Relaxed structures from a DFT study of interstitial Au at the intrinsic stacking fault on (111) in Ge (Fd-3m)

They can include metastable forms, forms that only their symmetry keeps from distorting, and reference structures, such as a clean host or a free molecule. Many lattices were held, and may come from another functional. Learned potentials proposed many of the starting structures, and made any amorphous part.

A periodic cell with the fault and a point defect at one site (1 Au and 192 Ge atoms, charge +1), relaxed in r2SCAN:
193
Lattice="12.0491 -6.9566 0 0 13.9131 0 0 0 26.2725" pbc="T T T"
Au 2.008 0.007 1.212
Ge 8.048 -0.007 2.442
Ge 2.008 3.433 2.43
Ge 10.038 3.416 2.429
Ge 0.009 6.937 2.442
Ge 4.005 6.937 2.442
Ge 8.015 6.951 2.442
Ge 6.026 10.373 2.429
Ge 10.028 -3.461 2.454
Ge 4.181 -0.007 2.54
Ge 6.036 3.496 2.454
Ge 11.883 6.949 2.542
Ge 2.007 10.41 2.466
Ge 12.021 -4.627 3.289
Ge 6.12 -1.257 3.301
Ge 10.05 -1.152 3.277
Ge 4.044 2.331 3.29
Ge 8.022 2.302 3.274
Ge 9.945 5.7 3.3
Ge 2.008 5.762 3.261
Ge 6.014 5.805 3.277
Ge 0.004 9.246 3.276
Ge 4.011 9.246 3.275
Ge 8.043 9.259 3.274
Ge 2.007 12.669 3.435
Ge 8.03 -4.635 5.734
Ge 12.035 -4.62 5.746
Ge 10.042 -1.15 5.736
Ge 4.027 2.337 5.746
Ge 8.032 2.321 5.733
Ge 2.007 5.792 5.724
Ge 6.021 5.806 5.736
Ge 0.001 9.273 5.734
Ge 4.012 9.272 5.734
Ge 6.036 -1.167 5.755
Ge 10.026 5.789 5.755
Ge 2.007 -1.128 5.863
Ge 2.007 8.111 6.548
Ge 4.03 -2.328 6.572
Ge 8.046 -2.321 6.564
Ge 12.047 -2.305 6.56
Ge 2.007 1.211 6.576
Ge 6.028 1.16 6.553
Ge 10.039 1.166 6.555
Ge 8.017 4.635 6.564
Ge 12.033 4.629 6.572
Ge 4.016 4.652 6.56
Ge 6.024 8.122 6.555
Ge 10.035 8.117 6.553
Ge 4.02 -2.322 9.025
Ge 8.037 -2.32 9.017
Ge 12.046 -2.312 9.014
Ge 2.006 1.175 9.027
Ge 6.024 1.159 9.009
Ge 10.038 1.163 9.01
Ge 4.015 4.644 9.014
Ge 8.024 4.637 9.017
Ge 12.041 4.634 9.024
Ge 2.006 8.113 9.005
Ge 6.023 8.12 9.01
Ge 10.037 8.115 9.009
Ge 12.047 -6.953 9.829
Ge 6.03 -3.478 9.836
Ge 10.044 -3.479 9.832
Ge 4.015 0.003 9.829
Ge 8.033 0.002 9.829
Ge 12.046 0.006 9.83
Ge 2.007 3.493 9.839
Ge 6.019 3.478 9.832
Ge 10.032 3.478 9.837
Ge 4.016 6.962 9.83
Ge 8.029 6.958 9.829
Ge 2.007 10.432 9.828
Ge 6.026 -3.474 12.307
Ge 10.042 -3.475 12.305
Ge 0 0.006 12.303
Ge 4.016 0.006 12.303
Ge 8.033 0.005 12.302
Ge 12.048 0.006 12.303
Ge 2.008 3.488 12.309
Ge 6.023 3.481 12.305
Ge 10.038 3.482 12.307
Ge 4.017 6.963 12.303
Ge 8.031 6.962 12.302
Ge 2.008 10.437 12.302
Ge 10.039 -5.794 13.125
Ge 4.015 -2.314 13.121
Ge 8.033 -2.313 13.123
Ge 12.047 -2.312 13.126
Ge 2.007 1.166 13.125
Ge 6.024 1.163 13.125
Ge 10.039 1.164 13.127
Ge 4.016 4.645 13.126
Ge 8.03 4.643 13.123
Ge 2.007 8.119 13.124
Ge 6.024 8.12 13.127
Ge -0.001 11.599 13.121
Ge 10.04 -5.79 15.598
Ge 4.015 -2.311 15.594
Ge 8.031 -2.309 15.595
Ge 12.048 -2.31 15.597
Ge 2.008 1.169 15.599
Ge 6.025 1.166 15.598
Ge 10.041 1.168 15.6
Ge 4.017 4.646 15.598
Ge 8.034 4.647 15.595
Ge 2.008 8.12 15.595
Ge 6.024 8.124 15.6
Ge 0.001 11.602 15.594
Ge 6.023 -3.467 16.413
Ge 10.039 -3.469 16.41
Ge 0.001 0.008 16.414
Ge 4.017 0.008 16.415
Ge 8.034 0.008 16.416
Ge 2.009 3.49 16.415
Ge 6.028 3.488 16.41
Ge 10.043 3.489 16.413
Ge 0 6.964 16.416
Ge 4.017 6.964 16.416
Ge 8.033 6.965 16.417
Ge 2.009 10.439 16.408
Ge 12.048 -6.948 18.869
Ge 6.02 -3.466 18.867
Ge 10.033 -3.467 18.862
Ge 4.017 0.009 18.87
Ge 8.034 0.01 18.871
Ge 12.047 0.007 18.869
Ge 2.007 3.493 18.87
Ge 6.031 3.49 18.862
Ge 10.045 3.491 18.867
Ge 4.017 6.963 18.87
Ge 8.031 6.966 18.871
Ge 2.008 10.433 18.859
Ge 8.026 -4.625 19.677
Ge 12.043 -4.623 19.67
Ge 10.04 -1.152 19.685
Ge 6.026 -1.147 19.686
Ge 4.022 2.334 19.67
Ge 8.039 2.331 19.677
Ge 2.008 5.811 19.69
Ge 6.025 5.805 19.685
Ge 10.04 5.809 19.686
Ge 0 9.281 19.68
Ge 4.016 9.281 19.681
Ge 2.008 12.751 19.667
Ge 8.018 -4.624 22.133
Ge 12.034 -4.616 22.125
Ge 10.04 -1.154 22.142
Ge 6.029 -1.148 22.145
Ge 4.031 2.34 22.125
Ge 8.047 2.333 22.133
Ge 12.048 2.318 22.137
Ge 2.008 5.815 22.15
Ge 6.025 5.802 22.142
Ge 10.036 5.809 22.145
Ge 4.017 9.274 22.137
Ge 2.008 12.715 22.121
Ge 2.008 1.141 22.835
Ge 10.028 -5.777 22.943
Ge 6.038 1.18 22.943
Ge 4.029 -2.324 22.953
Ge 8.034 -2.309 22.964
Ge 10.043 1.162 22.962
Ge 8.032 4.648 22.964
Ge 12.037 4.632 22.953
Ge 0.003 4.653 22.964
Ge 4.014 4.652 22.964
Ge 2.008 8.134 22.974
Ge 6.022 8.119 22.962
Ge 2.008 1.256 25.263
Ge 9.945 -5.687 25.397
Ge 4.043 -2.318 25.409
Ge 8.021 -2.291 25.423
Ge 10.05 1.164 25.42
Ge 6.12 1.269 25.397
Ge 12.021 4.638 25.409
Ge 0.003 4.679 25.422
Ge 4.012 4.678 25.422
Ge 8.043 4.667 25.423
Ge 6.014 8.12 25.42
Ge 2.008 8.163 25.437
Ge 6.036 -3.484 26.244
Ge 4.182 0.02 26.156
Ge 2.008 3.516 26.232
Ge 10.029 3.473 26.243
Ge 11.883 6.976 26.157
Ge 10.039 -3.404 26.269
Ge 8.05 0.018 26.255
Ge 6.026 3.552 26.268
Ge 0.01 6.988 26.256
Ge 4.006 6.988 26.256
Ge 8.016 6.975 26.255
Ge 2.008 10.492 26.269

A periodic cell with the fault and a point defect at one site (1 Au and 192 Ge atoms, charge +1), relaxed in r2SCAN:
193
Lattice="12.0491 -6.9566 0 0 13.9131 0 0 0 26.2725" pbc="T T T"
Ge 4.024 -0.19 0.009
Ge 1.847 3.577 0.009
Ge 6.184 3.571 0.012
Ge 8.132 -0.054 0.058
Ge 11.958 6.903 0.056
Ge 4.02 7.07 0.058
Ge 10.038 -3.476 2.448
Ge 12.045 0 2.449
Ge 10.044 3.481 2.449
Ge 8.037 6.957 2.449
Ge 2.009 10.43 2.448
Ge 6.023 10.431 2.449
Ge 4.017 -0.033 2.464
Ge 8.04 -0.004 2.502
Ge 1.98 3.494 2.464
Ge 6.052 3.494 2.466
Ge 4.016 6.964 2.502
Ge 12.043 6.953 2.5
Ge 4.016 2.318 3.225
Ge 8.033 -4.638 3.267
Ge 12.036 -4.633 3.29
Ge 6.028 -1.173 3.291
Ge 10.052 -1.166 3.29
Ge 8.047 2.323 3.291
Ge 1.998 5.806 3.291
Ge 6.036 5.807 3.291
Ge 10.031 5.791 3.289
Ge 0.001 9.275 3.267
Ge 4.017 9.287 3.29
Ge 2.006 12.74 3.29
Ge 8.032 -4.638 5.728
Ge 12.044 -4.638 5.744
Ge 6.028 -1.164 5.745
Ge 10.047 -1.163 5.745
Ge 4.016 2.318 5.701
Ge 8.038 2.318 5.745
Ge 2.006 5.802 5.745
Ge 6.027 5.802 5.745
Ge 10.035 5.793 5.744
Ge 0 9.275 5.728
Ge 4.016 9.283 5.745
Ge 2.005 12.749 5.744
Ge 2.011 1.161 6.54
Ge 6.022 1.162 6.54
Ge 4.017 4.634 6.54
Ge 4.017 -2.315 6.56
Ge 8.037 -2.322 6.553
Ge 10.046 1.158 6.553
Ge 0.004 4.636 6.56
Ge 8.031 4.637 6.56
Ge 12.046 4.634 6.553
Ge 2.008 8.122 6.553
Ge 6.026 8.122 6.554
Ge 10.036 8.115 6.553
Ge 4.015 -2.317 9.011
Ge 8.033 -2.321 9.007
Ge 2.01 1.161 8.998
Ge 6.02 1.161 8.998
Ge 10.042 1.159 9.007
Ge 0 4.637 9.011
Ge 4.015 4.634 8.998
Ge 8.031 4.637 9.011
Ge 12.047 4.636 9.007
Ge 2.006 8.118 9.007
Ge 6.024 8.118 9.007
Ge 10.038 8.116 9.007
Ge 6.024 -3.477 9.826
Ge 10.042 -3.478 9.826
Ge 0.002 0.002 9.817
Ge 4.016 0.002 9.823
Ge 8.03 0.002 9.817
Ge 2.009 3.478 9.823
Ge 6.023 3.478 9.823
Ge 10.04 3.478 9.826
Ge 0.001 6.956 9.826
Ge 4.016 6.955 9.817
Ge 8.032 6.957 9.826
Ge 2.008 10.436 9.826
Ge 6.024 -3.477 12.298
Ge 10.042 -3.477 12.298
Ge 0.002 0.002 12.292
Ge 4.017 0.002 12.296
Ge 8.031 0.002 12.292
Ge 2.01 3.478 12.296
Ge 6.024 3.479 12.296
Ge 10.04 3.479 12.298
Ge 0.001 6.956 12.298
Ge 4.017 6.955 12.292
Ge 8.033 6.957 12.298
Ge 2.009 10.436 12.298
Ge 10.041 -5.797 13.115
Ge 4.016 -2.316 13.121
Ge 8.032 -2.318 13.115
Ge 2.009 1.16 13.118
Ge 6.023 1.16 13.118
Ge 10.039 1.159 13.115
Ge 0.001 4.637 13.121
Ge 4.016 4.637 13.118
Ge 8.03 4.637 13.121
Ge 2.008 8.116 13.115
Ge 6.023 8.116 13.115
Ge -0.001 11.595 13.115
Ge 10.041 -5.796 15.587
Ge 4.016 -2.316 15.596
Ge 8.032 -2.318 15.587
Ge 2.01 1.16 15.591
Ge 6.023 1.16 15.591
Ge 10.04 1.16 15.587
Ge 0.002 4.637 15.596
Ge 4.016 4.636 15.591
Ge 8.031 4.637 15.596
Ge 2.008 8.115 15.587
Ge 6.024 8.115 15.587
Ge 0.001 11.595 15.587
Ge 6.026 -3.48 16.406
Ge 10.039 -3.478 16.406
Ge 0.002 0.001 16.402
Ge 4.017 0.005 16.416
Ge 8.032 0.001 16.402
Ge 2.012 3.477 16.416
Ge 6.022 3.477 16.416
Ge 10.044 3.479 16.406
Ge -0.001 6.959 16.406
Ge 4.017 6.956 16.402
Ge 8.034 6.959 16.406
Ge 2.008 10.433 16.406
Ge 10.035 -3.477 18.86
Ge 0.002 0 18.854
Ge 4.015 0.003 18.874
Ge 8.029 0 18.854
Ge 12.044 0.003 18.86
Ge 2.01 3.476 18.874
Ge 6.021 3.476 18.874
Ge 10.045 3.479 18.86
Ge 4.015 6.952 18.854
Ge 8.036 6.959 18.86
Ge 2.006 10.429 18.86
Ge 6.025 10.428 18.86
Ge 8.033 -4.638 19.685
Ge 12.043 -4.638 19.668
Ge 6.026 -1.165 19.669
Ge 10.034 -1.156 19.669
Ge 4.017 2.318 19.712
Ge 8.038 2.318 19.669
Ge 2.004 5.801 19.669
Ge 6.027 5.801 19.669
Ge 10.046 5.8 19.669
Ge 0 9.275 19.685
Ge 4.016 9.267 19.669
Ge 2.005 12.748 19.669
Ge 8.032 -4.639 22.146
Ge 12.035 -4.644 22.123
Ge 6.034 -1.171 22.123
Ge 10.03 -1.155 22.124
Ge 8.046 2.313 22.124
Ge 2.004 5.81 22.123
Ge 6.026 5.81 22.124
Ge 10.05 5.802 22.124
Ge -0.001 9.274 22.146
Ge 4.016 9.262 22.124
Ge 1.997 12.743 22.123
Ge 4.017 2.318 22.188
Ge 12.042 -2.317 22.912
Ge 1.981 1.143 22.947
Ge 6.052 1.141 22.949
Ge 8.038 4.64 22.912
Ge 4.016 4.67 22.949
Ge 4.016 11.586 22.912
Ge 8.036 -2.32 22.965
Ge 10.044 1.155 22.965
Ge 12.045 4.636 22.965
Ge 2.009 8.119 22.965
Ge 6.023 8.119 22.965
Ge 10.038 8.112 22.965
Ge 8.031 -2.332 25.427
Ge 11.949 -2.267 25.356
Ge 1.85 1.068 25.402
Ge 6.185 1.057 25.404
Ge 10.057 1.167 25.427
Ge 8.125 4.69 25.356
Ge 4.011 4.828 25.404
Ge 1.996 8.12 25.427
Ge 6.04 8.125 25.427
Ge 10.029 8.121 25.426
Ge 4.012 11.481 25.356
Ge -0.001 11.58 25.426
Au 4.018 2.32 25.842
Ge 6.036 -3.483 26.26
Ge 10.025 -3.488 26.259
Ge 10.054 3.472 26.26
Ge 0.002 6.968 26.26
Ge 8.034 6.969 26.26
Ge 1.993 10.425 26.259

A periodic cell with the fault and a point defect at one site (1 Au and 192 Ge atoms, charge +1), relaxed in r2SCAN:
193
Lattice="12.0491 -6.9566 0 0 13.9131 0 0 0 26.2725" pbc="T T T"
Ge 10.036 -3.475 2.427
Ge -0.001 0 2.429
Ge 4.017 -0.037 2.402
Ge 8.036 0 2.43
Ge 12.045 0.003 2.427
Ge 1.977 3.497 2.402
Ge 6.054 3.496 2.404
Ge 10.047 3.483 2.426
Ge 4.018 6.96 2.429
Ge 8.038 6.96 2.426
Ge 2.008 10.43 2.427
Ge 6.025 10.431 2.427
Ge 4.014 2.317 3.085
Ge 8.033 -4.637 3.249
Ge 12.041 -4.637 3.245
Ge 6.032 -1.164 3.246
Ge 10.042 -1.159 3.25
Ge 8.043 2.32 3.244
Ge 2.007 5.807 3.246
Ge 6.03 5.807 3.244
Ge 10.042 5.799 3.25
Ge 0.001 9.276 3.249
Ge 4.017 9.278 3.25
Ge 2.003 12.748 3.245
Ge 4.029 2.332 5.525
Ge 8.034 -4.633 5.708
Ge 12.026 -4.614 5.704
Ge 6.025 -1.18 5.705
Ge 10.037 -1.152 5.709
Ge 8.064 2.341 5.702
Ge 1.989 5.812 5.705
Ge 6.055 5.816 5.702
Ge 10.049 5.804 5.708
Ge 0.003 9.277 5.708
Ge 4.019 9.272 5.709
Ge 2.015 12.727 5.705
Ge 10.036 -5.794 6.531
Ge 8.04 -2.32 6.532
Ge 12.043 -2.307 6.536
Ge 1.963 1.138 6.494
Ge 6.069 1.148 6.489
Ge 10.052 1.162 6.533
Ge 8.047 4.649 6.536
Ge 12.047 4.635 6.531
Ge 4.025 4.682 6.487
Ge 2.009 8.126 6.532
Ge 6.029 8.127 6.533
Ge 4.021 11.587 6.536
Au 3.95 2.254 8.086
Ge 8.033 -2.346 8.989
Ge 12.028 -2.307 8.99
Ge 6.115 1.115 9.039
Ge 10.054 1.162 8.99
Ge 12.04 4.602 8.988
Ge 4.02 4.723 9.031
Ge 8.053 4.652 8.99
Ge 1.988 8.128 8.99
Ge 6.03 8.125 8.99
Ge 10.007 8.126 8.989
Ge 4.015 11.573 8.989
Ge 1.871 1.084 9.066
Ge 10.042 -3.481 9.833
Ge 10.035 3.468 9.832
Ge 0 6.958 9.832
Ge 8.02 6.96 9.832
Ge 2.006 10.436 9.832
Ge 6.023 10.434 9.832
Ge 8.111 -0.055 9.86
Ge 4.004 -0.045 9.87
Ge 1.961 3.489 9.867
Ge 6.066 3.5 9.861
Ge 11.928 6.885 9.872
Ge 4.009 7.04 9.855
Ge 6.025 -3.477 12.307
Ge 10.043 -3.478 12.308
Ge 4.018 0.002 12.34
Ge 8.039 -0.005 12.33
Ge 2.009 3.481 12.338
Ge 6.029 3.482 12.333
Ge 10.039 3.476 12.307
Ge 12.036 6.95 12.339
Ge 0.001 6.958 12.307
Ge 4.015 6.964 12.326
Ge 8.029 6.958 12.307
Ge 2.008 10.438 12.307
Ge 8.033 -2.327 13.139
Ge 12.043 -2.314 13.141
Ge 2.003 1.158 13.141
Ge 6.028 1.161 13.142
Ge 10.046 1.161 13.139
Ge 4.018 4.641 13.142
Ge 8.038 4.643 13.142
Ge 12.046 4.627 13.142
Ge 2.002 8.121 13.138
Ge 6.026 8.12 13.138
Ge 10.03 8.12 13.142
Ge 4.016 11.588 13.141
Ge 10.038 -5.795 15.615
Ge 8.032 -2.321 15.613
Ge 12.046 -2.316 15.615
Ge 2.005 1.158 15.615
Ge 6.028 1.159 15.615
Ge 10.042 1.161 15.613
Ge 4.017 4.64 15.615
Ge 8.037 4.641 15.615
Ge 2.007 8.116 15.612
Ge 6.025 8.117 15.612
Ge 0 11.591 15.615
Ge 4.017 11.591 15.615
Ge 6.026 -3.479 16.433
Ge 10.041 -3.477 16.434
Ge 4.017 -0.001 16.428
Ge 8.036 -0.001 16.429
Ge 2.008 3.479 16.428
Ge 6.028 3.481 16.429
Ge 10.042 3.478 16.434
Ge 0 6.959 16.433
Ge 4.017 6.959 16.429
Ge 8.033 6.959 16.434
Ge 12.047 6.955 16.43
Ge 2.009 10.434 16.433
Ge 6.025 -3.48 18.887
Ge 10.041 -3.478 18.887
Ge 0 -0.001 18.883
Ge 4.017 -0.001 18.883
Ge 8.033 0 18.883
Ge 2.008 3.478 18.883
Ge 6.026 3.479 18.884
Ge 10.042 3.478 18.888
Ge 0 6.957 18.887
Ge 4.017 6.956 18.883
Ge 8.033 6.957 18.888
Ge 2.009 10.433 18.887
Ge 8.034 -4.637 19.702
Ge 2.009 -1.16 19.696
Ge 6.026 -1.16 19.696
Ge 10.04 -1.158 19.698
Ge 0.001 2.319 19.697
Ge 4.018 2.319 19.696
Ge 8.034 2.318 19.698
Ge 2.009 5.797 19.697
Ge 6.025 5.798 19.698
Ge 10.043 5.798 19.698
Ge 0.001 9.276 19.702
Ge 4.017 9.273 19.698
Ge 8.034 -4.638 22.159
Ge 2.009 -1.16 22.153
Ge 6.025 -1.16 22.153
Ge 10.038 -1.158 22.154
Ge 0 2.319 22.153
Ge 4.017 2.319 22.154
Ge 8.034 2.319 22.154
Ge 2.008 5.797 22.153
Ge 6.026 5.797 22.154
Ge 10.045 5.799 22.154
Ge 0.001 9.275 22.158
Ge 4.017 9.271 22.153
Ge 10.043 -5.796 22.971
Ge 8.033 -2.318 22.971
Ge 12.047 -2.317 22.962
Ge 2.009 1.159 22.966
Ge 6.027 1.159 22.967
Ge 10.042 1.16 22.971
Ge 4.018 4.638 22.967
Ge 8.037 4.64 22.963
Ge 2.01 8.115 22.971
Ge 6.026 8.115 22.971
Ge 0.003 11.595 22.97
Ge 4.018 11.59 22.962
Ge 10.043 -5.795 25.427
Ge 8.032 -2.318 25.428
Ge 12.041 -2.313 25.416
Ge 2.007 1.158 25.423
Ge 6.028 1.158 25.423
Ge 10.041 1.161 25.428
Ge 4.017 4.641 25.423
Ge 8.042 4.643 25.417
Ge 2.008 8.114 25.428
Ge 6.026 8.114 25.428
Ge 0.003 11.595 25.427
Ge 4.017 11.584 25.416
Ge 6.026 -3.48 26.242
Ge 10.04 -3.476 26.242
Ge 0.001 0 26.244
Ge 4.018 -0.01 26.221
Ge 8.035 0.001 26.244
Ge 2 3.484 26.221
Ge 6.035 3.484 26.222
Ge 10.045 3.48 26.241
Ge -0.001 6.958 26.242
Ge 4.018 6.957 26.244
Ge 8.037 6.958 26.241
Ge 2.01 10.433 26.242

A periodic cell with the fault and a point defect at one site (1 Au and 192 Ge atoms, charge +1), relaxed in r2SCAN:
193
Lattice="12.0491 -6.9566 0 0 13.9131 0 0 0 26.2725" pbc="T T T"
Ge 6.023 -3.477 2.435
Ge 10.042 -3.478 2.434
Ge 0.002 0.001 2.433
Ge 4.016 0.001 2.438
Ge 8.03 0.001 2.434
Ge 2.009 3.478 2.437
Ge 6.023 3.478 2.437
Ge 10.039 3.478 2.434
Ge 0 6.955 2.434
Ge 4.016 6.954 2.434
Ge 8.032 6.955 2.434
Ge 2.009 10.436 2.435
Ge 8.033 -4.637 3.243
Ge 10.039 -1.158 3.246
Ge 10.043 5.799 3.245
Ge 0 9.276 3.243
Ge 4.017 9.273 3.246
Ge 2.009 -1.157 3.252
Ge 6.025 -1.158 3.253
Ge 0.002 2.318 3.252
Ge 4.017 2.319 3.255
Ge 8.032 2.318 3.252
Ge 2.01 5.797 3.252
Ge 6.024 5.797 3.252
Ge 8.032 -4.638 5.697
Ge 2.007 -1.158 5.712
Ge 6.023 -1.159 5.712
Ge 10.035 -1.156 5.702
Ge 0 2.318 5.711
Ge 4.016 2.319 5.715
Ge 8.031 2.318 5.711
Ge 2.008 5.797 5.711
Ge 6.023 5.797 5.711
Ge 10.045 5.8 5.701
Ge 0 9.276 5.697
Ge 4.016 9.269 5.702
Ge 10.037 -5.794 6.518
Ge 8.032 -2.323 6.519
Ge 12.042 -2.315 6.512
Ge 2.01 1.161 6.535
Ge 6.023 1.16 6.534
Ge 10.045 1.163 6.519
Ge 4.016 4.636 6.534
Ge 8.039 4.642 6.511
Ge 2.004 8.118 6.519
Ge 6.029 8.118 6.519
Ge 0 11.59 6.519
Ge 4.016 11.587 6.512
Ge 10.03 -5.791 8.974
Ge 8.03 -2.331 8.974
Ge 12.029 -2.309 8.964
Ge 2.011 1.161 8.997
Ge 6.018 1.161 8.996
Ge 10.048 1.165 8.974
Ge 4.014 4.632 8.995
Ge 8.049 4.648 8.963
Ge 1.996 8.12 8.974
Ge 6.032 8.12 8.974
Ge -0.001 11.582 8.974
Ge 4.014 11.573 8.964
Ge 10.039 -3.477 9.808
Ge 4.015 -0.031 9.794
Ge 8.041 -0.006 9.765
Ge 12.047 -0.001 9.808
Ge 1.98 3.494 9.793
Ge 6.05 3.493 9.79
Ge 10.04 3.48 9.807
Ge 4.015 6.967 9.765
Ge 8.033 6.956 9.807
Ge 12.039 6.951 9.765
Ge 2.008 10.433 9.808
Ge 6.022 10.434 9.808
Ge 8.134 -0.052 12.226
Ge 11.956 6.904 12.226
Ge 4.021 7.072 12.225
Ge 6.036 -3.483 12.285
Ge 10.02 -3.488 12.285
Ge 4.023 -0.192 12.259
Ge 10.053 3.473 12.284
Ge 1.847 3.582 12.258
Ge 6.18 3.569 12.255
Ge 0.001 6.969 12.285
Ge 8.034 6.97 12.284
Ge 1.989 10.423 12.285
Au 4.015 2.319 12.709
Ge 8.029 -2.331 13.13
Ge 10.059 1.169 13.129
Ge 12.046 4.623 13.13
Ge 1.994 8.119 13.13
Ge 6.041 8.127 13.129
Ge 10.025 8.121 13.13
Ge 11.945 -2.267 13.189
Ge 1.85 1.067 13.158
Ge 6.182 1.054 13.155
Ge 8.121 4.689 13.188
Ge 4.005 4.829 13.155
Ge 4.009 11.478 13.189
Ge 8.033 -2.318 15.607
Ge 12.038 -2.314 15.649
Ge 1.981 1.143 15.623
Ge 6.05 1.142 15.62
Ge 10.041 1.158 15.606
Ge 8.04 4.642 15.649
Ge 12.047 4.637 15.607
Ge 4.014 4.669 15.62
Ge 2.009 8.116 15.607
Ge 6.023 8.117 15.606
Ge 10.039 8.115 15.607
Ge 4.015 11.583 15.649
Ge 6.034 -3.483 16.44
Ge 10.031 -3.484 16.441
Ge 4.016 0.004 16.419
Ge 2.012 3.476 16.418
Ge 6.018 3.475 16.416
Ge 10.049 3.472 16.44
Ge 0.001 6.968 16.44
Ge 8.031 6.967 16.44
Ge 1.998 10.43 16.44
Ge 8.051 -0.01 16.451
Ge 12.03 6.946 16.45
Ge 4.016 6.977 16.45
Ge 6.028 -3.48 18.895
Ge 10.036 -3.481 18.895
Ge 4.016 0.001 18.88
Ge 8.039 -0.004 18.902
Ge 2.009 3.477 18.88
Ge 6.021 3.477 18.878
Ge 10.044 3.475 18.895
Ge 0 6.96 18.895
Ge 4.016 6.964 18.902
Ge 8.032 6.96 18.895
Ge 12.042 6.952 18.902
Ge 2.003 10.432 18.895
Ge 8.032 -4.638 19.716
Ge 2.008 -1.16 19.702
Ge 6.024 -1.159 19.703
Ge 10.046 -1.163 19.712
Ge 0 2.319 19.702
Ge 4.016 2.318 19.699
Ge 8.031 2.32 19.702
Ge 2.008 5.796 19.703
Ge 6.025 5.796 19.702
Ge 10.035 5.794 19.712
Ge -0.001 9.275 19.717
Ge 4.016 9.281 19.712
Ge 8.033 -4.638 22.171
Ge 2.009 -1.159 22.161
Ge 6.023 -1.159 22.162
Ge 10.043 -1.161 22.168
Ge 0.001 2.32 22.161
Ge 4.016 2.319 22.159
Ge 8.031 2.32 22.161
Ge 2.008 5.795 22.161
Ge 6.024 5.795 22.161
Ge 10.039 5.796 22.168
Ge 0 9.275 22.171
Ge 4.016 9.278 22.168
Ge 10.043 -5.797 22.979
Ge 4.017 -2.317 22.98
Ge 8.032 -2.317 22.98
Ge 2.009 1.16 22.976
Ge 6.024 1.16 22.976
Ge 10.039 1.16 22.979
Ge 0.002 4.637 22.98
Ge 4.017 4.637 22.976
Ge 8.031 4.637 22.98
Ge 2.009 8.115 22.98
Ge 6.024 8.114 22.979
Ge 0.001 11.596 22.979
Ge 10.042 -5.797 25.436
Ge 4.016 -2.317 25.437
Ge 8.032 -2.318 25.437
Ge 2.009 1.16 25.434
Ge 6.023 1.16 25.434
Ge 10.04 1.159 25.436
Ge 0.002 4.637 25.436
Ge 4.016 4.637 25.434
Ge 8.031 4.637 25.436
Ge 2.009 8.115 25.437
Ge 6.024 8.115 25.436
Ge 0 11.595 25.436
Ge 6.024 -3.477 26.25
Ge 10.042 -3.478 26.25
Ge 0.002 0.001 26.249
Ge 8.031 0.001 26.25
Ge 10.04 3.479 26.249
Ge 0.001 6.956 26.25
Ge 4.017 6.955 26.25
Ge 8.033 6.956 26.25
Ge 2.009 10.436 26.25
Ge 4.017 0.002 26.252
Ge 2.01 3.478 26.252
Ge 6.024 3.478 26.252
